Relaxed structures from a DFT study of SiPh(OMe)3 adsorbed on bare Co(0001)

They can include metastable forms and reference structures, such as a clean host or a free molecule. Learned potentials proposed many of the starting structures, and made any amorphous part.

A slab (C9Co112H14O3Si, net moment 199.5 μB), relaxed in r2SCAN+rVV10 with the first 56 atoms held:
139
Lattice="13.0347 0 0 -6.5174 11.2884 0 0 0 30" pbc="T T F"
Co 3.724 0.537 5
Co 10.242 0.537 5
Co -0.466 1.344 5
Co 6.052 1.344 5
Co 1.862 2.15 5
Co 8.38 2.15 5
Co 4.19 2.957 5
Co 10.707 2.957 5
Co 0 3.763 5
Co 6.517 3.763 5
Co 2.328 4.569 5
Co 8.845 4.569 5
Co -1.862 5.375 5
Co 4.655 5.375 5
Co 0.466 6.182 5
Co 6.983 6.182 5
Co -3.724 6.988 5
Co 2.793 6.988 5
Co -1.397 7.794 5
Co 5.121 7.794 5
Co 0.931 8.601 5
Co 7.448 8.601 5
Co -3.259 9.407 5
Co 3.259 9.407 5
Co -0.931 10.213 5
Co 5.586 10.213 5
Co -5.121 11.02 5
Co 1.397 11.02 5
Co 5.121 0.269 7.001
Co 11.638 0.269 7.001
Co 0.931 1.075 7.001
Co 7.448 1.075 7.001
Co 3.259 1.881 7.001
Co 9.776 1.881 7.001
Co -0.931 2.688 7.001
Co 5.586 2.688 7.001
Co 1.397 3.494 7.001
Co 7.914 3.494 7.001
Co 3.724 4.3 7.001
Co 10.242 4.3 7.001
Co -0.466 5.107 7.001
Co 6.052 5.107 7.001
Co 1.862 5.913 7.001
Co 8.38 5.913 7.001
Co -2.328 6.719 7.001
Co 4.19 6.719 7.001
Co 0 7.526 7.001
Co 6.517 7.526 7.001
Co -4.19 8.332 7.001
Co 2.328 8.332 7.001
Co -1.862 9.138 7.001
Co 4.655 9.138 7.001
Co 0.466 9.945 7.001
Co 6.983 9.945 7.001
Co -3.724 10.751 7.001
Co 2.793 10.751 7.001
Co 6.055 1.353 9.05
Co 1.875 2.159 9.045
Co 2.338 4.58 9.049
Co 4.658 5.386 9.048
Co 5.126 7.798 9.049
Co 0.941 8.613 9.046
Co 3.27 9.411 9.049
Co -0.922 10.222 9.05
Co 5.597 10.215 9.042
Co -5.114 11.023 9.044
Co 1.402 11.028 9.047
Co 3.733 0.545 9.055
Co 10.243 0.559 9.066
Co -0.461 1.366 9.068
Co 8.402 2.165 9.085
Co 4.197 2.967 9.059
Co 10.715 2.965 9.15
Co -0.008 3.766 9.083
Co 6.53 3.766 9.053
Co 8.869 4.591 9.11
Co -1.877 5.384 9.108
Co 0.471 6.183 9.053
Co 7.01 6.182 9.067
Co -3.712 6.981 9.118
Co 2.797 6.997 9.059
Co -1.4 7.785 9.067
Co 7.464 8.605 9.062
Co -3.256 9.408 9.06
Co 11.654 0.24 10.943
Co 5.121 0.281 10.987
Co 0.971 1.054 10.951
Co 7.421 1.067 10.957
Co 3.27 1.887 10.979
Co 5.583 2.691 10.981
Co 1.437 3.504 10.955
Co 7.881 3.495 10.999
Co 3.727 4.303 10.988
Co -0.428 5.13 10.998
Co 6.011 5.112 10.951
Co 1.874 5.918 10.98
Co 4.185 6.726 10.985
Co 6.484 7.545 10.955
Co 0.039 7.557 10.953
Co 2.339 8.329 10.985
Co -4.2 8.379 11.026
Co 4.656 9.142 10.982
Co -1.835 9.178 10.957
Co 0.475 9.955 10.979
Co 6.985 9.953 10.977
Co 2.789 10.718 10.951
Co -3.709 10.762 10.975
Co 9.755 1.824 11.084
Co -0.864 2.654 11.086
Co 10.256 4.284 11.122
Co 8.308 5.945 11.108
Co -2.279 6.791 11.108
C 8.78 4.73 13.027
C -1.915 5.549 13.04
C -3.788 7.148 13.002
C 10.195 4.44 13.141
C 8.298 6.075 13.117
C -2.376 6.901 13.118
H -4.141 8.159 13.232
O 9.683 1.721 13.318
O -0.746 2.584 13.303
H 8.078 3.928 13.272
H -0.869 5.361 13.297
H 7.296 6.277 13.479
H -1.721 7.683 13.485
H 3.537 10.99 13.639
H 0.49 0.977 13.714
H 8.36 0.225 13.783
H 1.244 2.584 13.808
Si 10.763 2.854 13.825
C 9.394 0.493 14.006
C 0.347 2.01 14.041
H 9.532 0.625 15.081
H 0.13 2.05 15.109
O 10.849 2.798 15.456
H 8.838 2.817 16.029
H 9.691 4.372 16.169
C 9.795 3.288 16.278
H 10.041 3.057 17.314

A slab (C9Co112H14O3Si, net moment 199.6 μB), relaxed in r2SCAN+rVV10 with the first 56 atoms held:
139
Lattice="13.0347 0 0 -6.5174 11.2884 0 0 0 30" pbc="T T F"
Co 3.724 0.537 5
Co 10.242 0.537 5
Co -0.466 1.344 5
Co 6.052 1.344 5
Co 1.862 2.15 5
Co 8.38 2.15 5
Co 4.19 2.957 5
Co 10.707 2.957 5
Co 0 3.763 5
Co 6.517 3.763 5
Co 2.328 4.569 5
Co 8.845 4.569 5
Co -1.862 5.375 5
Co 4.655 5.375 5
Co 0.466 6.182 5
Co 6.983 6.182 5
Co -3.724 6.988 5
Co 2.793 6.988 5
Co -1.397 7.794 5
Co 5.121 7.794 5
Co 0.931 8.601 5
Co 7.448 8.601 5
Co -3.259 9.407 5
Co 3.259 9.407 5
Co -0.931 10.213 5
Co 5.586 10.213 5
Co -5.121 11.02 5
Co 1.397 11.02 5
Co 5.121 0.269 7.001
Co 11.638 0.269 7.001
Co 0.931 1.075 7.001
Co 7.448 1.075 7.001
Co 3.259 1.881 7.001
Co 9.776 1.881 7.001
Co -0.931 2.688 7.001
Co 5.586 2.688 7.001
Co 1.397 3.494 7.001
Co 7.914 3.494 7.001
Co 3.724 4.3 7.001
Co 10.242 4.3 7.001
Co -0.466 5.107 7.001
Co 6.052 5.107 7.001
Co 1.862 5.913 7.001
Co 8.38 5.913 7.001
Co -2.328 6.719 7.001
Co 4.19 6.719 7.001
Co 0 7.526 7.001
Co 6.517 7.526 7.001
Co -4.19 8.332 7.001
Co 2.328 8.332 7.001
Co -1.862 9.138 7.001
Co 4.655 9.138 7.001
Co 0.466 9.945 7.001
Co 6.983 9.945 7.001
Co -3.724 10.751 7.001
Co 2.793 10.751 7.001
Co 3.727 0.548 9.046
Co 10.255 0.544 9.049
Co -0.458 1.344 9.047
Co 6.062 1.351 9.045
Co 2.336 4.571 9.049
Co 4.661 5.382 9.05
Co 2.801 6.992 9.047
Co 5.124 7.801 9.047
Co 3.269 9.418 9.049
Co -5.118 11.025 9.049
Co 1.409 11.03 9.041
Co 1.867 2.156 9.058
Co 8.385 2.165 9.062
Co 4.196 2.965 9.056
Co 10.709 2.983 9.066
Co 0.008 3.775 9.052
Co 6.532 3.768 9.06
Co 8.863 4.588 9.119
Co -1.876 5.388 9.11
Co 0.459 6.197 9.084
Co 7.01 6.186 9.069
Co -3.708 6.975 9.11
Co -1.391 7.8 9.149
Co 0.93 8.595 9.066
Co 7.462 8.608 9.054
Co -3.24 9.401 9.084
Co -0.935 10.21 9.067
Co 5.596 10.216 9.06
Co -0.906 2.651 10.95
Co 0.494 9.974 10.942
Co 5.13 0.315 10.95
Co 11.646 0.262 10.986
Co 0.939 1.077 10.987
Co 7.451 1.074 10.975
Co 9.786 1.843 10.954
Co 3.26 1.89 10.98
Co 5.581 2.697 10.975
Co 1.406 3.492 10.98
Co 7.889 3.463 11.025
Co 3.725 4.295 10.989
Co -0.438 5.08 10.998
Co 6.016 5.11 10.957
Co 1.895 5.896 10.958
Co 4.189 6.723 10.979
Co 6.483 7.544 10.953
Co 2.37 8.346 10.951
Co -4.215 8.354 11
Co 4.665 9.151 10.986
Co 6.986 9.953 10.982
Co -3.74 10.782 10.955
Co 2.802 10.75 10.982
Co 10.262 4.223 11.108
Co 8.305 5.92 11.112
Co -2.307 6.742 11.121
Co 0.072 7.539 11.085
Co -1.853 9.214 11.086
C 8.749 4.443 13.006
C -1.956 5.241 13.03
C -3.831 6.863 13.035
C 10.152 4.153 13.118
C 8.26 5.789 13.121
C -2.408 6.613 13.139
H 8.048 3.633 13.236
H -0.912 5.031 13.278
O 0.202 7.529 13.319
H -4.188 7.864 13.291
O -1.845 9.354 13.301
H 10.475 3.184 13.479
H 7.256 5.969 13.487
H 1.767 8.864 13.614
H -1.093 11.231 13.738
H 2.155 7.139 13.809
Si -1.32 7.897 13.825
H -2.864 11.069 13.786
C 1.407 7.908 14.006
C -1.921 10.584 14.041
H 1.216 7.993 15.077
H -1.872 10.374 15.11
O -1.322 8.001 15.455
H -2.039 6.157 16.102
H -0.268 6.313 16.09
C -1.207 6.844 16.277
H -1.227 7.168 17.317

The free adsorbate (C9H14O3Si), relaxed in r2SCAN+rVV10:
27
C9H14O3Si
Si 0.422 0.615 -0.011
C -2.114 -0.487 -0.557
C -3.006 -1.492 -0.907
C -2.531 -2.753 -1.248
C -1.164 -3.004 -1.241
C -0.274 -1.997 -0.892
C -0.733 -0.721 -0.544
H -2.494 0.496 -0.3
H -4.071 -1.292 -0.917
H -3.225 -3.538 -1.523
H -0.792 -3.985 -1.512
H 0.792 -2.194 -0.897
C 3.071 0.9 -0.227
O 1.915 0.104 -0.436
H 3.95 0.267 -0.349
H 3.119 1.711 -0.959
H 3.086 1.332 0.78
C 0.159 3.318 -0.14
O -0.005 2.024 -0.699
H -0.466 4.009 -0.706
H 1.199 3.647 -0.215
H -0.141 3.336 0.909
C 0.674 -0.104 2.552
O 0.375 0.908 1.603
H -0.037 -0.933 2.481
H 1.685 -0.498 2.407
H 0.606 0.333 3.547

A slab (C9Co112H14O3Si, net moment 184.9 μB), relaxed in rev-vdW-DF2 with the first 56 atoms held:
139
Lattice="13.0856 0 0 -6.5428 11.3324 0 0 0 30.117" pbc="T T F"
Co 3.738 0.539 5.019
Co 10.282 0.539 5.019
Co -0.468 1.349 5.019
Co 6.076 1.349 5.019
Co 1.869 2.158 5.019
Co 8.413 2.158 5.019
Co 4.206 2.969 5.019
Co 10.749 2.969 5.019
Co 0 3.778 5.019
Co 6.542 3.778 5.019
Co 2.337 4.587 5.019
Co 8.879 4.587 5.019
Co -1.869 5.396 5.019
Co 4.673 5.396 5.019
Co 0.468 6.206 5.019
Co 7.01 6.206 5.019
Co -3.739 7.015 5.019
Co 2.804 7.015 5.019
Co -1.402 7.824 5.019
Co 5.141 7.824 5.019
Co 0.935 8.634 5.019
Co 7.477 8.634 5.019
Co -3.272 9.444 5.019
Co 3.272 9.444 5.019
Co -0.935 10.253 5.019
Co 5.608 10.253 5.019
Co -5.141 11.063 5.019
Co 1.402 11.063 5.019
Co 5.141 0.27 7.028
Co 11.683 0.27 7.028
Co 0.935 1.079 7.028
Co 7.477 1.079 7.028
Co 3.272 1.888 7.028
Co 9.814 1.888 7.028
Co -0.935 2.698 7.028
Co 5.608 2.698 7.028
Co 1.402 3.508 7.028
Co 7.945 3.508 7.028
Co 3.738 4.317 7.028
Co 10.282 4.317 7.028
Co -0.468 5.127 7.028
Co 6.076 5.127 7.028
Co 1.869 5.936 7.028
Co 8.413 5.936 7.028
Co -2.337 6.745 7.028
Co 4.206 6.745 7.028
Co 0 7.555 7.028
Co 6.542 7.555 7.028
Co -4.206 8.364 7.028
Co 2.337 8.364 7.028
Co -1.869 9.174 7.028
Co 4.673 9.174 7.028
Co 0.468 9.984 7.028
Co 7.01 9.984 7.028
Co -3.739 10.793 7.028
Co 2.804 10.793 7.028
Co 3.743 0.54 9.06
Co 10.289 0.539 9.064
Co -0.46 1.342 9.061
Co 6.086 1.353 9.06
Co 1.874 2.157 9.071
Co 8.418 2.17 9.075
Co 4.213 2.969 9.069
Co 10.751 2.985 9.069
Co 0.009 3.781 9.062
Co 6.558 3.779 9.075
Co 2.34 4.584 9.067
Co 8.894 4.6 9.118
Co -1.879 5.402 9.092
Co 4.675 5.396 9.065
Co 0.458 6.215 9.09
Co 7.031 6.206 9.068
Co -3.726 7.002 9.091
Co 2.804 7.013 9.061
Co -1.397 7.828 9.137
Co 5.138 7.825 9.061
Co 0.928 8.625 9.079
Co 7.485 8.637 9.061
Co -3.255 9.434 9.089
Co 3.275 9.448 9.064
Co -0.939 10.245 9.079
Co 5.612 10.249 9.069
Co -5.137 11.06 9.064
Co 1.41 11.068 9.06
Co 5.154 0.314 10.986
Co 11.693 0.255 11.015
Co 0.945 1.073 11.019
Co 7.484 1.079 11.006
Co 9.835 1.845 10.985
Co 3.274 1.891 11.014
Co -0.902 2.65 10.98
Co 5.607 2.707 11.008
Co 1.413 3.498 11.012
Co 3.737 4.309 11.021
Co -0.448 5.09 11.01
Co 6.035 5.137 10.987
Co 1.893 5.914 10.994
Co 4.196 6.747 11.012
Co 6.496 7.578 10.981
Co -4.237 8.377 11.007
Co 2.369 8.374 10.986
Co 4.673 9.182 11.018
Co 0.493 10.011 10.983
Co 7.01 9.988 11.01
Co -3.754 10.817 10.99
Co 2.809 10.789 11.016
Co 7.93 3.483 11.059
Co 10.317 4.242 11.103
Co 8.338 5.961 11.102
Co -2.324 6.758 11.076
Co 0.058 7.559 11.097
Co -1.868 9.239 11.097
C 8.715 4.343 12.998
C -2.037 5.163 13.018
C 9.147 6.78 13.033
C 10.126 4.069 13.107
C 8.216 5.694 13.107
C -2.501 6.544 13.086
H 8.018 3.524 13.252
H -0.988 4.964 13.289
O 0.127 7.485 13.336
H -4.302 7.779 13.316
O -1.935 9.313 13.318
H 10.46 3.093 13.467
H 7.2 5.862 13.473
H 1.64 8.873 13.739
H 2.098 7.144 13.835
Si -1.424 7.826 13.822
H -2.864 11.093 13.795
H -1.074 11.128 13.873
C 1.311 7.874 14.069
C -1.97 10.529 14.098
H 1.101 7.884 15.148
H -2.014 10.282 15.167
O -1.462 7.901 15.467
H -2.256 6.043 16.024
H -0.479 6.198 16.205
C -1.44 6.734 16.292
H -1.573 7.056 17.332

A slab (C9Co112H14O3Si, net moment 188.7 μB), relaxed in vdW-DF2 with the first 56 atoms held:
139
Lattice="13.4975 0 0 -6.7487 11.6892 0 0 0 31.065" pbc="T T F"
Co 3.856 0.556 5.177
Co 10.606 0.556 5.177
Co -0.483 1.392 5.177
Co 6.267 1.392 5.177
Co 1.928 2.226 5.177
Co 8.678 2.226 5.177
Co 4.339 3.062 5.177
Co 11.087 3.062 5.177
Co 0 3.897 5.177
Co 6.748 3.897 5.177
Co 2.411 4.731 5.177
Co 9.159 4.731 5.177
Co -1.928 5.566 5.177
Co 4.82 5.566 5.177
Co 0.482 6.402 5.177
Co 7.231 6.402 5.177
Co -3.856 7.236 5.177
Co 2.892 7.236 5.177
Co -1.447 8.071 5.177
Co 5.303 8.071 5.177
Co 0.964 8.906 5.177
Co 7.712 8.906 5.177
Co -3.375 9.741 5.177
Co 3.375 9.741 5.177
Co -0.964 10.576 5.177
Co 5.784 10.576 5.177
Co -5.303 11.411 5.177
Co 1.447 11.411 5.177
Co 5.303 0.279 7.249
Co 12.051 0.279 7.249
Co 0.964 1.113 7.249
Co 7.712 1.113 7.249
Co 3.375 1.948 7.249
Co 10.123 1.948 7.249
Co -0.964 2.783 7.249
Co 5.784 2.783 7.249
Co 1.447 3.618 7.249
Co 8.195 3.618 7.249
Co 3.856 4.453 7.249
Co 10.606 4.453 7.249
Co -0.483 5.288 7.249
Co 6.267 5.288 7.249
Co 1.928 6.123 7.249
Co 8.677 6.123 7.249
Co -2.411 6.957 7.249
Co 4.339 6.957 7.249
Co 0 7.793 7.249
Co 6.748 7.793 7.249
Co -4.339 8.628 7.249
Co 2.411 8.628 7.249
Co -1.928 9.462 7.249
Co 4.82 9.462 7.249
Co 0.483 10.298 7.249
Co 7.231 10.298 7.249
Co -3.856 11.133 7.249
Co 2.892 11.133 7.249
Co 3.866 0.56 9.356
Co 10.617 0.557 9.363
Co -0.471 1.391 9.363
Co 6.28 1.394 9.359
Co 1.938 2.227 9.364
Co 8.688 2.227 9.363
Co 4.35 3.064 9.364
Co 11.098 3.062 9.36
Co 0.012 3.897 9.362
Co 6.759 3.898 9.363
Co 2.421 4.731 9.364
Co 9.17 4.733 9.364
Co -1.917 5.568 9.361
Co 4.831 5.567 9.364
Co 0.49 6.407 9.368
Co 7.241 6.403 9.364
Co -3.846 7.237 9.362
Co 2.904 7.235 9.359
Co -1.435 8.083 9.396
Co 5.313 8.073 9.364
Co 0.971 8.903 9.366
Co 7.723 8.909 9.361
Co -3.351 9.739 9.38
Co 3.386 9.743 9.36
Co -0.962 10.568 9.379
Co 5.795 10.576 9.365
Co -5.294 11.41 9.359
Co 1.456 11.413 9.359
Co 5.315 0.301 11.345
Co 2.432 8.632 11.346
Co 0.504 10.313 11.347
Co -3.861 11.149 11.345
Co 12.061 0.279 11.366
Co 0.971 1.116 11.365
Co 7.724 1.117 11.364
Co 10.133 1.942 11.358
Co 3.383 1.954 11.36
Co -0.951 2.776 11.358
Co 5.795 2.79 11.365
Co 1.457 3.617 11.365
Co 8.201 3.616 11.358
Co 10.617 4.44 11.355
Co 3.867 4.454 11.367
Co -0.468 5.28 11.354
Co 6.271 5.29 11.362
Co 1.948 6.117 11.357
Co 8.676 6.124 11.359
Co -2.407 6.949 11.354
Co 4.349 6.959 11.364
Co 0.026 7.788 11.387
Co 6.75 7.797 11.362
Co -4.344 8.631 11.352
Co -1.923 9.476 11.449
Co 4.831 9.466 11.365
Co 7.238 10.3 11.365
Co 2.905 11.136 11.362
O -1.955 9.575 14.15
H -3.485 10.976 14.299
H 2.197 8.112 14.351
H 1.293 9.642 14.421
H -1.838 11.644 14.388
O 0.153 7.866 14.477
C -2.484 10.823 14.704
H 11.246 3.349 14.79
H 8.774 3.603 14.832
C 10.802 4.337 14.818
C 9.41 4.48 14.842
H -0.796 5.349 14.793
C -1.873 5.472 14.819
C -2.427 6.77 14.841
C 1.354 8.623 14.814
C 8.839 5.76 14.858
H 7.762 5.874 14.861
C -3.835 6.891 14.857
H -4.294 7.875 14.86
Si -1.356 8.288 15.016
H -2.52 10.773 15.791
H 1.491 8.656 15.897
O -1.303 8.818 16.589
H -0.028 7.521 17.651
C -1.029 7.957 17.723
H -1.766 7.152 17.786
H -1.088 8.572 18.619

The free adsorbate (C9H14O3Si), relaxed in rev-vdW-DF2:
27
C9H14O3Si
Si -0.552 -0.495 0.619
C 2.13 0.308 0.022
C 3.097 1.056 -0.647
C 2.719 1.959 -1.642
C 1.371 2.109 -1.969
C 0.406 1.356 -1.3
C 0.767 0.445 -0.291
H 2.433 -0.399 0.797
H 4.152 0.935 -0.393
H 3.477 2.545 -2.166
H 1.072 2.811 -2.749
H -0.647 1.475 -1.572
C -1.564 -1.688 -1.585
O -1.773 -0.907 -0.411
H -0.807 -1.231 -2.245
H -1.237 -2.709 -1.331
H -2.518 -1.747 -2.128
C -0.488 -2.664 2.224
O 0.175 -1.79 1.31
H 0.197 -3.49 2.457
H -1.41 -3.079 1.785
H -0.746 -2.135 3.154
C -2.083 1.512 1.595
O -1.272 0.363 1.818
H -1.498 2.329 1.14
H -2.937 1.275 0.94
H -2.463 1.853 2.568

The free adsorbate (C9H14O3Si), relaxed in vdW-DF2:
27
C9H14O3Si
Si -0.553 -0.487 0.607
C 2.145 0.315 0.023
C 3.125 1.061 -0.64
C 2.76 1.968 -1.642
C 1.412 2.123 -1.981
C 0.434 1.373 -1.319
C 0.78 0.456 -0.302
H 2.44 -0.386 0.793
H 4.168 0.936 -0.378
H 3.519 2.546 -2.154
H 1.124 2.821 -2.758
H -0.606 1.498 -1.6
C -1.609 -1.713 -1.613
O -1.786 -0.897 -0.429
H -0.887 -1.259 -2.299
H -1.264 -2.715 -1.345
H -2.576 -1.786 -2.107
C -0.474 -2.681 2.244
O 0.177 -1.794 1.298
H 0.228 -3.481 2.475
H -1.383 -3.111 1.814
H -0.729 -2.142 3.158
C -2.13 1.525 1.613
O -1.272 0.377 1.818
H -1.579 2.341 1.136
H -2.991 1.258 0.995
H -2.474 1.853 2.593
